Relaxed structures: Fm-3m NbN(100) on P63/mmc Cr2AlC(0001)

11 cells of NbN(100) on 16 of Cr2AlC(0001), with [012] along [7-5-20]; the film is strained by +3.4% and +0.1% in the plane and −0.4% along its normal. The learned potential PET-MAD placed the film on the substrate, for up to three pairs of terminations. DFT then relaxed up to 6 Å on each side of the interface, with the rest of the substrate held and the rest of the film rigid, and the same atoms of each slab alone.

The interface (32 Al, 32 C, 64 Cr, 66 N and 66 Nb atoms), relaxed in r2SCAN+rVV10:
260
Lattice="-2.8242 9.7834 0 -11.2969 0 0 0 0 38.4" pbc="T T F"
Al -11.302 1.637 7.271
Al -8.477 1.637 7.271
Al -5.653 1.637 7.271
Al -2.829 1.637 7.271
Al -9.89 4.082 7.271
Al -7.065 4.082 7.271
Al -4.241 4.082 7.271
Al -1.417 4.082 7.271
Al -11.302 6.528 7.271
Al -8.477 6.528 7.271
Al -5.653 6.528 7.271
Al -2.829 6.528 7.271
Al -12.714 8.974 7.271
Al -9.89 8.974 7.271
Al -7.065 8.974 7.271
Al -4.241 8.974 7.271
Cr -9.885 0.818 9.446
Cr -7.061 0.818 9.446
Cr -4.237 0.818 9.446
Cr -1.412 0.818 9.446
Cr -11.297 3.264 9.446
Cr -8.473 3.264 9.446
Cr -5.649 3.264 9.446
Cr -2.824 3.264 9.446
Cr -12.709 5.71 9.446
Cr -9.885 5.71 9.446
Cr -7.061 5.71 9.446
Cr -4.237 5.71 9.446
Cr -11.297 8.156 9.446
Cr -8.473 8.156 9.446
Cr -5.649 8.156 9.446
Cr -2.824 8.156 9.446
C -8.473 0.004 10.504
C -5.649 0.004 10.504
C -2.824 0.004 10.504
C 0 0.004 10.504
C -9.885 2.45 10.504
C -7.061 2.45 10.504
C -4.236 2.45 10.504
C -1.412 2.45 10.504
C -11.297 4.895 10.504
C -8.473 4.895 10.504
C -5.649 4.895 10.504
C -2.824 4.895 10.504
C -12.709 7.341 10.504
C -9.885 7.341 10.504
C -7.061 7.341 10.504
C -4.236 7.341 10.504
Cr -11.296 1.633 11.585
Cr -8.472 1.633 11.585
Cr -5.647 1.633 11.585
Cr -2.823 1.633 11.585
Cr -9.884 4.079 11.585
Cr -7.06 4.079 11.585
Cr -4.235 4.079 11.585
Cr -1.411 4.079 11.585
Cr -11.296 6.525 11.585
Cr -8.472 6.525 11.585
Cr -5.647 6.525 11.585
Cr -2.823 6.525 11.585
Cr -12.708 8.971 11.585
Cr -9.884 8.971 11.585
Cr -7.06 8.971 11.585
Cr -4.235 8.971 11.585
Al -1.392 0.838 13.622
Al -11.245 3.273 13.641
Al -2.83 3.285 13.626
Al -12.651 5.719 13.633
Al -4.272 5.738 13.639
Al -5.707 8.162 13.645
Al -2.777 8.169 13.625
Al -9.837 0.812 13.661
Al -7.083 0.796 13.707
Al -4.295 0.8 13.656
Al -8.483 3.246 13.711
Al -5.7 3.239 13.656
Al -9.863 5.692 13.711
Al -7.087 5.7 13.678
Al -11.258 8.136 13.689
Al -8.492 8.139 13.702
Cr -2.874 1.609 15.616
Cr -4.313 4.062 15.644
Cr -2.773 6.529 15.626
Cr -4.247 8.956 15.599
Cr -11.193 1.669 15.701
Cr -1.321 4.111 15.667
Cr -5.729 6.557 15.749
Cr -5.688 1.635 15.812
Cr -7.075 4.098 15.832
Cr -11.249 6.489 15.833
Cr -12.622 8.961 15.762
Cr -7.118 8.981 15.81
Cr -8.469 1.65 15.887
Cr -9.853 4.049 15.873
Cr -8.46 6.551 15.885
Cr -9.881 8.979 15.897
C -1.385 2.454 16.632
C -2.824 4.876 16.607
C -11.265 -0.001 16.671
C -4.254 2.442 16.744
C -4.218 7.318 16.654
C -5.649 9.768 16.705
C -5.669 4.939 16.813
C -12.7 7.302 16.807
C -7.018 2.518 16.923
C -11.343 4.852 16.908
C -8.421 4.919 16.947
C -7.06 7.427 16.948
C -5.62 0.074 16.959
C -9.93 2.412 16.964
C -9.888 7.331 16.951
C -11.326 9.734 16.967
Cr -1.409 0.815 17.584
Cr -2.816 3.257 17.582
Cr -4.205 5.691 17.685
Cr -2.858 8.157 17.693
Cr -12.87 5.662 17.906
Cr -5.488 8.183 17.893
Cr -9.983 0.716 18.001
Cr -7.087 0.918 17.965
Cr -4.092 0.863 17.979
Cr -11.458 3.201 17.974
Cr -8.468 3.266 18.022
Cr -5.529 3.349 18.001
Cr -9.882 5.625 17.96
Cr -11.311 8.021 18.047
Cr -6.993 5.844 18.06
Cr -8.477 8.285 18.056
N -7.783 2.045 19.641
N -9.367 4.559 19.686
Nb -1.1 0.411 19.892
Nb -3 3.668 19.885
N -10.259 0.333 20.04
N -3.482 0.997 20.03
N -11.987 3.008 20.028
N -2.374 5.642 19.987
Nb -4.818 6.122 19.989
Nb -13.43 7.725 19.977
N -4.491 8.192 20.006
Nb -5.644 1.504 20.111
N -5.118 3.694 20.055
Nb -11.464 5.137 20.117
N -6.957 6.267 20.112
Nb -9.139 6.787 20.129
N -11.295 7.534 20.101
Nb -6.678 8.684 20.081
N -8.777 8.955 20.077
Nb -9.889 2.501 20.187
Nb -7.212 4.083 20.153
Nb -10.925 9.711 20.173
Nb -7.771 2.018 22.116
Nb -9.481 4.654 22.101
N -1.238 0.756 22.183
N -2.965 3.185 22.164
N -4.73 6.025 22.218
N -2.219 7.691 22.199
N -6.449 8.474 22.228
Nb -10.339 0.149 22.306
Nb -3.457 0.966 22.26
N -5.584 1.61 22.274
N -9.96 2.402 22.314
Nb -12.099 3.031 22.275
N -7.292 4.119 22.291
N -11.662 5.255 22.253
Nb -2.585 5.431 22.297
N -9.138 6.917 22.277
Nb -4.263 8.33 22.345
Nb -8.568 9.16 22.289
N -10.868 9.588 22.289
Nb -5.022 3.823 22.357
Nb -6.99 6.287 22.365
Nb -11.396 7.486 22.36
N -7.839 2.083 24.343
N -9.514 4.702 24.297
N -10.369 0.385 24.424
Nb -1.355 0.54 24.389
N -3.492 1.278 24.414
N -0.985 2.732 24.427
Nb -3.068 3.491 24.378
Nb -7.365 4.414 24.44
Nb -11.652 4.885 24.408
N -2.422 5.711 24.421
Nb -4.604 5.769 24.429
Nb -8.903 6.719 24.439
Nb -13.283 7.929 24.408
Nb -6.395 8.799 24.393
N -8.7 8.975 24.408
Nb -10.999 9.506 24.448
Nb -5.774 1.384 24.495
Nb -10.073 2.639 24.486
N -5.286 3.598 24.452
N -6.697 6.573 24.47
N -11.173 7.195 24.459
N -4.234 8.051 24.457
Nb -10.252 0.208 26.576
N -1.137 0.653 26.576
Nb -3.319 1.098 26.576
N -5.502 1.542 26.576
Nb -7.684 1.987 26.576
N -9.867 2.432 26.576
Nb -12.049 2.877 26.576
N -2.934 3.321 26.576
Nb -5.117 3.766 26.576
N -7.299 4.211 26.576
Nb -9.481 4.655 26.576
N -11.664 5.1 26.576
Nb -2.549 5.545 26.576
N -4.731 5.989 26.576
Nb -6.914 6.434 26.576
N -9.096 6.879 26.576
Nb -11.279 7.324 26.576
N -13.461 7.768 26.576
Nb -4.346 8.213 26.576
N -6.529 8.658 26.576
Nb -8.711 9.102 26.576
N -10.893 9.547 26.576
N -10.249 0.218 28.73
N -3.317 1.107 28.73
N -7.682 1.997 28.73
N -12.046 2.886 28.73
N -5.114 3.775 28.73
N -9.479 4.665 28.73
N -2.546 5.554 28.73
N -6.911 6.444 28.73
N -11.276 7.333 28.73
N -4.344 8.222 28.73
N -8.709 9.112 28.73
Nb -1.133 0.661 28.894
Nb -5.498 1.551 28.894
Nb -9.863 2.44 28.894
Nb -2.93 3.33 28.894
Nb -7.295 4.219 28.894
Nb -11.66 5.108 28.894
Nb -4.728 5.998 28.894
Nb -9.092 6.887 28.894
Nb -13.457 7.777 28.894
Nb -6.525 8.666 28.894
Nb -10.89 9.555 28.894
Nb -10.243 0.214 30.813
Nb -3.311 1.103 30.813
Nb -7.676 1.993 30.813
Nb -12.04 2.882 30.813
Nb -5.108 3.772 30.813
Nb -9.473 4.661 30.813
Nb -2.541 5.55 30.813
Nb -6.905 6.44 30.813
Nb -11.27 7.329 30.813
Nb -4.338 8.219 30.813
Nb -8.703 9.108 30.813
N -1.127 0.66 31.079
N -5.491 1.549 31.079
N -9.856 2.439 31.079
N -2.924 3.328 31.079
N -7.289 4.217 31.079
N -11.653 5.107 31.079
N -4.721 5.996 31.079
N -9.086 6.886 31.079
N -13.451 7.775 31.079
N -6.518 8.664 31.079
N -10.883 9.554 31.079

The strained slab of Fm-3m NbN(100) alone (66 N and 66 Nb atoms), relaxed in r2SCAN+rVV10:
132
Lattice="-2.8242 9.7834 0 -11.2969 0 0 0 0 25.6" pbc="T T F"
N -12.065 2.971 7.078
N -11.368 7.249 7.079
N -8.78 9.187 7.095
N -10.283 0.148 7.246
N -3.304 1.066 7.197
N -5.106 3.648 7.191
N -2.639 5.489 7.193
N -6.965 6.556 7.269
N -7.729 2.007 7.392
N -9.518 4.718 7.37
Nb -1.074 0.795 7.505
Nb -5.576 1.549 7.503
Nb -10.027 2.38 7.507
Nb -2.881 3.24 7.469
Nb -7.212 4.316 7.53
Nb -11.713 5.118 7.494
Nb -4.864 5.797 7.518
Nb -9.22 7.019 7.48
Nb -13.503 7.652 7.515
N -4.372 8.234 7.466
Nb -6.665 8.725 7.505
Nb -10.952 9.397 7.475
Nb -0.891 2.835 9.406
Nb -11.426 7.324 9.427
Nb -8.602 9.221 9.39
Nb -10.129 0.411 9.495
Nb -3.44 1.109 9.497
N -9.982 2.666 9.545
N -3.006 3.421 9.536
Nb -5.143 3.84 9.458
Nb -9.377 4.848 9.54
N -11.666 5.068 9.543
Nb -2.562 5.728 9.465
Nb -7.126 6.36 9.52
N -9.209 7.071 9.539
N -10.835 9.475 9.532
N -1.154 0.641 9.558
N -5.636 1.675 9.562
Nb -7.916 1.9 9.577
N -7.336 4.094 9.608
N -4.816 6.059 9.584
N -13.45 7.972 9.588
Nb -4.289 8.181 9.595
N -6.486 8.591 9.562
N -0.796 2.756 11.622
N -8.774 8.959 11.614
N -10.166 0.255 11.698
N -3.277 1.193 11.702
Nb -9.98 2.467 11.745
N -5.048 3.603 11.671
N -9.452 4.571 11.722
N -2.627 5.662 11.703
N -7.034 6.561 11.708
Nb -9.274 6.761 11.741
N -11.407 7.365 11.686
Nb -1.08 0.448 11.773
Nb -5.519 1.381 11.766
N -7.722 2.059 11.75
Nb -2.816 3.433 11.809
Nb -7.113 4.311 11.786
Nb -11.73 5.012 11.773
Nb -4.932 5.827 11.794
Nb -2.381 7.952 11.775
N -4.586 8.101 11.756
Nb -6.69 8.833 11.767
Nb -10.769 9.591 11.77
Nb -10.335 0.288 13.9
N -1.221 0.733 13.9
Nb -3.403 1.177 13.9
N -5.586 1.622 13.9
Nb -7.768 2.067 13.9
N -9.95 2.512 13.9
Nb -12.133 2.956 13.9
N -3.018 3.401 13.9
Nb -5.2 3.846 13.9
N -7.383 4.29 13.9
Nb -9.565 4.735 13.9
N -11.748 5.18 13.9
Nb -2.633 5.625 13.9
N -4.815 6.069 13.9
Nb -6.998 6.514 13.9
N -9.18 6.959 13.9
Nb -11.363 7.403 13.9
N -13.545 7.848 13.9
Nb -4.43 8.293 13.9
N -6.613 8.737 13.9
Nb -8.795 9.182 13.9
N -10.977 9.627 13.9
N -10.333 0.298 16.054
N -3.401 1.187 16.054
N -7.765 2.076 16.054
N -12.13 2.966 16.054
N -5.198 3.855 16.054
N -9.563 4.745 16.054
N -2.63 5.634 16.054
N -6.995 6.523 16.054
N -11.36 7.413 16.054
N -4.428 8.302 16.054
N -8.792 9.192 16.054
Nb -1.217 0.741 16.218
Nb -5.582 1.631 16.218
Nb -9.947 2.52 16.218
Nb -3.014 3.409 16.218
Nb -7.379 4.299 16.218
Nb -11.744 5.188 16.218
Nb -4.812 6.078 16.218
Nb -9.176 6.967 16.218
Nb -13.541 7.856 16.218
Nb -6.609 8.746 16.218
Nb -10.973 9.635 16.218
Nb -10.327 0.294 18.137
Nb -3.395 1.183 18.137
Nb -7.76 2.072 18.137
Nb -12.124 2.962 18.137
Nb -5.192 3.851 18.137
Nb -9.557 4.741 18.137
Nb -2.625 5.63 18.137
Nb -6.989 6.519 18.137
Nb -11.354 7.409 18.137
Nb -4.422 8.298 18.137
Nb -8.787 9.188 18.137
N -1.211 0.74 18.403
N -5.575 1.629 18.403
N -9.94 2.518 18.403
N -3.008 3.408 18.403
N -7.373 4.297 18.403
N -11.737 5.187 18.403
N -4.805 6.076 18.403
N -9.17 6.965 18.403
N -13.534 7.855 18.403
N -6.602 8.744 18.403
N -10.967 9.634 18.403

The interface (32 Al, 32 C, 64 Cr, 66 N and 66 Nb atoms), relaxed in r2SCAN+rVV10:
260
Lattice="-2.8242 9.7834 0 -11.2969 0 0 0 0 38.4" pbc="T T F"
Cr -11.295 1.631 7.121
Cr -8.47 1.631 7.121
Cr -5.646 1.631 7.121
Cr -2.822 1.631 7.121
Cr -9.883 4.077 7.121
Cr -7.058 4.077 7.121
Cr -4.234 4.077 7.121
Cr -1.41 4.077 7.121
Cr -11.295 6.523 7.121
Cr -8.47 6.523 7.121
Cr -5.646 6.523 7.121
Cr -2.822 6.523 7.121
Cr -12.707 8.968 7.121
Cr -9.883 8.968 7.121
Cr -7.058 8.968 7.121
Cr -4.234 8.968 7.121
C -11.295 0.001 8.132
C -8.471 0.001 8.132
C -5.647 0.001 8.132
C -2.823 0.001 8.132
C -9.883 2.447 8.132
C -7.059 2.447 8.132
C -4.235 2.447 8.132
C -1.411 2.447 8.132
C -11.295 4.893 8.132
C -8.471 4.893 8.132
C -5.647 4.893 8.132
C -2.823 4.893 8.132
C -12.707 7.339 8.132
C -9.883 7.339 8.132
C -7.059 7.339 8.132
C -4.235 7.339 8.132
Cr -9.881 0.817 9.226
Cr -7.057 0.817 9.226
Cr -4.232 0.817 9.226
Cr -1.408 0.817 9.226
Cr -11.293 3.262 9.226
Cr -8.469 3.262 9.226
Cr -5.645 3.262 9.226
Cr -2.82 3.262 9.226
Cr -12.705 5.708 9.226
Cr -9.881 5.708 9.226
Cr -7.057 5.708 9.226
Cr -4.232 5.708 9.226
Cr -11.293 8.154 9.226
Cr -8.469 8.154 9.226
Cr -5.645 8.154 9.226
Cr -2.82 8.154 9.226
Al -11.297 1.631 11.326
Al -8.473 1.631 11.326
Al -5.649 1.631 11.326
Al -2.824 1.631 11.326
Al -9.885 4.076 11.326
Al -7.061 4.076 11.326
Al -4.236 4.076 11.326
Al -1.412 4.076 11.326
Al -11.297 6.522 11.326
Al -8.473 6.522 11.326
Al -5.649 6.522 11.326
Al -2.824 6.522 11.326
Al -12.709 8.968 11.326
Al -9.885 8.968 11.326
Al -7.061 8.968 11.326
Al -4.236 8.968 11.326
Cr -9.882 0.803 13.43
Cr -7.083 0.8 13.398
Cr -4.242 0.809 13.382
Cr -1.398 0.809 13.407
Cr -11.296 3.259 13.408
Cr -8.486 3.256 13.39
Cr -5.657 3.259 13.376
Cr -2.817 3.259 13.393
Cr -12.692 5.717 13.421
Cr -9.891 5.724 13.417
Cr -7.071 5.707 13.383
Cr -4.22 5.707 13.388
Cr -8.489 8.142 13.405
Cr -11.297 8.152 13.447
Cr -5.643 8.151 13.385
Cr -2.796 8.153 13.425
C -2.826 0 14.447
C -7.078 2.439 14.441
C -4.246 2.447 14.436
C -5.649 4.89 14.43
C -7.066 7.333 14.448
C -8.486 9.774 14.448
C -9.891 2.448 14.479
C -1.406 2.436 14.473
C -11.295 4.901 14.487
C -8.477 4.896 14.456
C -2.816 4.884 14.461
C -12.687 7.345 14.529
C -9.884 7.336 14.518
C -4.221 7.334 14.453
C -14.106 9.777 14.505
C -11.304 9.781 14.519
Cr -8.474 1.649 15.547
Cr -5.665 1.626 15.482
Cr -2.847 1.632 15.508
Cr -9.878 4.091 15.516
Cr -7.063 4.073 15.491
Cr -4.253 4.074 15.506
Cr -1.41 4.064 15.534
Cr -5.649 6.52 15.483
Cr -2.81 6.505 15.539
Cr -7.068 8.963 15.497
Cr -4.244 8.96 15.521
Cr -11.291 1.628 15.557
Cr -11.28 6.519 15.606
Cr -8.452 6.514 15.56
Cr -12.7 8.975 15.621
Cr -9.87 8.977 15.569
Al -4.269 0.85 17.538
Al -1.525 0.794 17.526
Al -5.657 3.248 17.522
Al -8.514 3.271 17.544
Al -6.947 5.692 17.544
Al -4.179 5.68 17.537
Al -5.626 8.155 17.524
Al -7.086 0.848 17.564
Al -2.878 3.236 17.574
Al -11.328 3.254 17.556
Al -12.739 5.615 17.587
Al -8.458 8.149 17.572
Al -2.927 8.095 17.558
Al -9.813 5.649 17.782
Al -10.001 0.871 17.883
Al -11.26 8.16 17.873
N -10.179 0.963 19.875
N -9.485 5.448 19.87
Nb -4.889 6.804 19.933
N -11.374 8.092 19.874
Nb -6.591 9.298 19.927
Nb -5.48 2.022 19.956
Nb -9.992 3.322 20.003
Nb -7.171 4.647 20.146
Nb -1.177 1.359 20.219
Nb -3.032 4.321 20.227
Nb -11.714 5.784 20.236
Nb -9.171 7.524 20.243
Nb -13.59 8.566 20.247
Nb -7.936 0.537 20.266
N -7.665 2.627 20.329
N -12.206 3.612 20.329
N -5.12 4.443 20.323
N -3.37 1.62 20.415
N -2.688 6.363 20.399
N -6.981 7.148 20.431
N -4.463 8.925 20.358
N -8.688 9.697 20.419
Nb -10.415 0.823 22.089
Nb -9.62 5.317 22.149
Nb -11.273 8.011 22.131
N -5.545 2.32 22.315
N -9.852 3.043 22.302
N -7.372 4.842 22.33
N -4.842 6.806 22.341
N -8.2 0.381 22.418
N -1.222 1.475 22.414
Nb -11.916 3.694 22.394
N -2.918 3.903 22.386
N -11.811 5.9 22.416
N -9.16 7.566 22.444
N -13.467 8.368 22.425
N -6.564 9.282 22.401
Nb -5.929 0.114 22.525
Nb -3.448 1.689 22.468
Nb -7.736 2.562 22.46
Nb -5.084 4.586 22.464
Nb -2.768 6.145 22.49
Nb -7.003 7.042 22.496
Nb -4.287 9.046 22.451
N -10.317 0.978 24.455
N -9.569 5.202 24.456
N -11.314 8.022 24.547
Nb -8.021 0.569 24.573
Nb -1.364 1.252 24.581
N -3.432 2.02 24.638
Nb -5.616 2.089 24.576
N -7.663 2.845 24.617
Nb -9.852 3.023 24.595
N -12.055 3.44 24.575
Nb -2.846 4.192 24.563
N -5.134 4.327 24.625
Nb -7.286 5.086 24.55
Nb -11.889 5.712 24.59
N -2.708 6.443 24.637
Nb -4.952 6.575 24.58
N -6.989 7.358 24.639
Nb -13.46 8.694 24.608
N -4.395 8.763 24.61
Nb -6.45 9.544 24.583
Nb -9.152 7.301 24.655
N -8.71 9.62 24.654
Nb -5.949 0.033 26.749
N -8.131 0.478 26.749
Nb -10.314 0.922 26.749
N -1.199 1.367 26.749
Nb -3.381 1.812 26.749
N -5.564 2.256 26.749
Nb -7.746 2.701 26.749
N -9.929 3.146 26.749
Nb -12.111 3.591 26.749
N -2.996 4.035 26.749
Nb -5.179 4.48 26.749
N -7.361 4.925 26.749
Nb -9.543 5.369 26.749
N -11.726 5.814 26.749
Nb -2.611 6.259 26.749
N -4.794 6.704 26.749
Nb -6.976 7.148 26.749
N -9.158 7.593 26.749
Nb -11.341 8.038 26.749
N -13.523 8.482 26.749
Nb -4.409 8.927 26.749
N -6.591 9.372 26.749
N -5.946 0.043 28.904
N -10.311 0.932 28.904
N -3.379 1.821 28.904
N -7.744 2.711 28.904
N -12.108 3.6 28.904
N -5.176 4.489 28.904
N -9.541 5.379 28.904
N -2.609 6.268 28.904
N -6.973 7.158 28.904
N -11.338 8.047 28.904
N -4.406 8.937 28.904
Nb -8.128 0.486 29.067
Nb -1.195 1.375 29.067
Nb -5.56 2.265 29.067
Nb -9.925 3.154 29.067
Nb -2.993 4.044 29.067
Nb -7.357 4.933 29.067
Nb -11.722 5.822 29.067
Nb -4.79 6.712 29.067
Nb -9.155 7.601 29.067
Nb -13.519 8.491 29.067
Nb -6.587 9.38 29.067
Nb -5.94 0.039 30.986
Nb -10.305 0.928 30.986
Nb -3.373 1.817 30.986
Nb -7.738 2.707 30.986
Nb -12.102 3.596 30.986
Nb -5.17 4.486 30.986
Nb -9.535 5.375 30.986
Nb -2.603 6.264 30.986
Nb -6.968 7.154 30.986
Nb -11.332 8.043 30.986
Nb -4.4 8.933 30.986
N -8.121 0.484 31.253
N -1.189 1.374 31.253
N -5.554 2.263 31.253
N -9.918 3.153 31.253
N -2.986 4.042 31.253
N -7.351 4.932 31.253
N -11.716 5.821 31.253
N -4.783 6.71 31.253
N -9.148 7.6 31.253
N -13.513 8.489 31.253
N -6.581 9.379 31.253
